Relaxed structures from a DFT study of N on Al's site in AlN (P63mc)

They can include metastable forms, forms that only their symmetry keeps from distorting, and reference structures, such as a clean host or a free molecule. Many lattices were held, and may come from another functional. Learned potentials proposed many of the starting structures, and made any amorphous part.

A supercell with the defect (79 Al and 81 N atoms, charge +2), relaxed in r2SCAN:
160
Lattice="-12.4285 0 0 6.2142 -5.3817 9.9579 -1.5536 13.4542 0" pbc="T T T"
Al -12.471 1.747 0.024
Al -9.279 1.749 0.024
Al -6.198 1.81 0.004
Al -3.124 1.805 0.004
Al -10.873 4.465 0.007
Al -4.658 4.498 0.002
Al -1.549 4.465 0.001
Al -12.427 7.147 0.004
Al -6.219 7.179 0.001
Al -1.494 9.85 0.026
Al -10.934 9.851 0.027
Al -7.778 9.873 0.005
Al -4.652 9.87 0.004
N -12.428 12.557 0.012
Al -9.331 12.616 0.022
Al -3.097 12.613 0.023
N -12.428 12.557 1.585
N -7.767 -0.888 1.892
N -4.661 -0.898 1.893
N -1.555 -0.889 1.892
N -9.313 1.786 1.893
N -6.213 1.797 1.901
N -3.109 1.795 1.9
N -0.008 1.785 1.893
N -10.874 4.476 1.903
N -7.771 4.48 1.895
N -4.66 4.486 1.899
N -1.552 4.478 1.899
N -9.327 7.179 1.896
N -6.216 7.176 1.903
N -3.1 7.179 1.896
N 0 7.168 1.902
N -10.884 9.861 1.897
N -7.773 9.869 1.9
N -4.656 9.867 1.899
N -1.545 9.861 1.896
Al -10.875 0.931 2.431
Al -10.845 11.644 2.429
Al -1.584 11.644 2.429
Al -7.754 0.905 2.505
Al -4.661 0.898 2.494
Al -1.568 0.904 2.506
Al -9.318 3.593 2.495
Al -6.212 3.594 2.495
Al -3.111 3.59 2.496
Al -0.002 3.592 2.494
Al -10.873 6.273 2.495
Al -7.774 6.276 2.48
Al -4.656 6.279 2.481
Al -1.555 6.273 2.495
Al 0 8.949 2.505
Al -9.315 8.962 2.495
Al -6.215 8.973 2.482
Al -3.113 8.962 2.495
Al -7.76 11.657 2.492
Al -4.669 11.656 2.492
N -9.344 -1.78 4.321
N 0.022 -1.778 4.322
N 1.555 0.871 4.323
N -6.218 -1.797 4.39
N -3.104 -1.798 4.391
N -7.766 0.896 4.39
N -4.66 0.895 4.391
N -1.558 0.897 4.392
N -9.319 3.583 4.395
N -6.214 3.593 4.402
N -3.111 3.59 4.399
N 0.002 3.581 4.389
N -7.775 6.276 4.383
N -4.654 6.28 4.384
N -1.555 6.278 4.4
N 1.556 6.278 4.4
N -9.322 8.971 4.398
N -6.215 8.976 4.382
N -3.106 8.972 4.398
N 0 8.965 4.391
Al -6.215 7.175 4.921
Al -7.773 -0.898 4.966
Al -4.661 -0.897 4.981
Al -1.55 -0.897 4.968
Al 1.554 -0.895 4.975
Al -9.322 1.787 4.969
Al -6.211 1.794 4.982
Al -3.112 1.797 4.987
Al 0.002 1.786 4.968
Al -7.769 4.488 4.984
Al -4.66 4.492 4.984
Al -1.553 4.48 4.984
Al 1.553 4.481 4.982
Al -9.32 7.173 4.984
Al -3.108 7.173 4.984
Al 0 7.17 4.988
Al -7.764 9.864 4.981
Al -4.665 9.864 4.981
Al -1.548 9.874 4.963
Al 1.548 9.873 4.962
N -6.215 7.174 6.816
N -6.197 -3.61 6.905
N -3.125 -3.61 6.905
N -0.001 -3.578 6.863
N 3.107 -3.581 6.863
N -7.767 -0.912 6.869
N -4.661 -0.904 6.88
N -1.556 -0.907 6.871
N 1.555 -0.894 6.865
N -6.214 1.792 6.88
N -3.112 1.801 6.888
N 0.005 1.788 6.868
N 3.107 1.796 6.872
N -7.76 4.509 6.908
N -4.67 4.511 6.91
N -1.555 4.484 6.885
N 1.556 4.484 6.883
N -9.299 7.169 6.909
N -3.13 7.171 6.91
N 0 7.173 6.893
Al -7.719 6.306 7.431
Al -4.71 6.308 7.432
Al -6.214 8.91 7.43
Al -6.209 -1.805 7.465
Al -3.113 -1.805 7.464
Al 0.002 -1.788 7.469
Al 3.105 -1.792 7.47
Al -7.768 0.888 7.46
Al -4.661 0.891 7.468
Al -1.555 0.896 7.461
Al 1.555 0.901 7.471
Al -6.214 3.578 7.466
Al -3.111 3.598 7.469
Al 0 3.584 7.465
Al 3.111 3.595 7.464
Al -1.561 6.275 7.469
Al 1.561 6.274 7.469
Al -3.098 8.977 7.46
Al -0.001 8.975 7.459
Al 3.098 8.975 7.46
N -1.538 -4.476 9.36
N 1.552 -4.484 9.361
N 4.645 -4.478 9.359
N -6.191 -1.856 9.371
N -3.129 -1.855 9.369
N 0.001 -1.784 9.365
N 3.105 -1.792 9.365
N -4.66 0.878 9.37
N -1.567 0.899 9.366
N 1.561 0.916 9.369
N 4.667 0.88 9.362
N -6.213 3.567 9.366
N -3.147 3.639 9.374
N -0.002 3.6 9.37
N 3.147 3.636 9.37
N -1.601 6.289 9.373
N 1.601 6.287 9.374
N -4.661 -4.795 9.453
N -7.502 6.43 9.454
N -4.926 6.431 9.454
Al -1.563 -0.906 9.956
Al -3.121 1.803 9.955
Al 3.124 1.803 9.956
Al 0 7.18 9.954
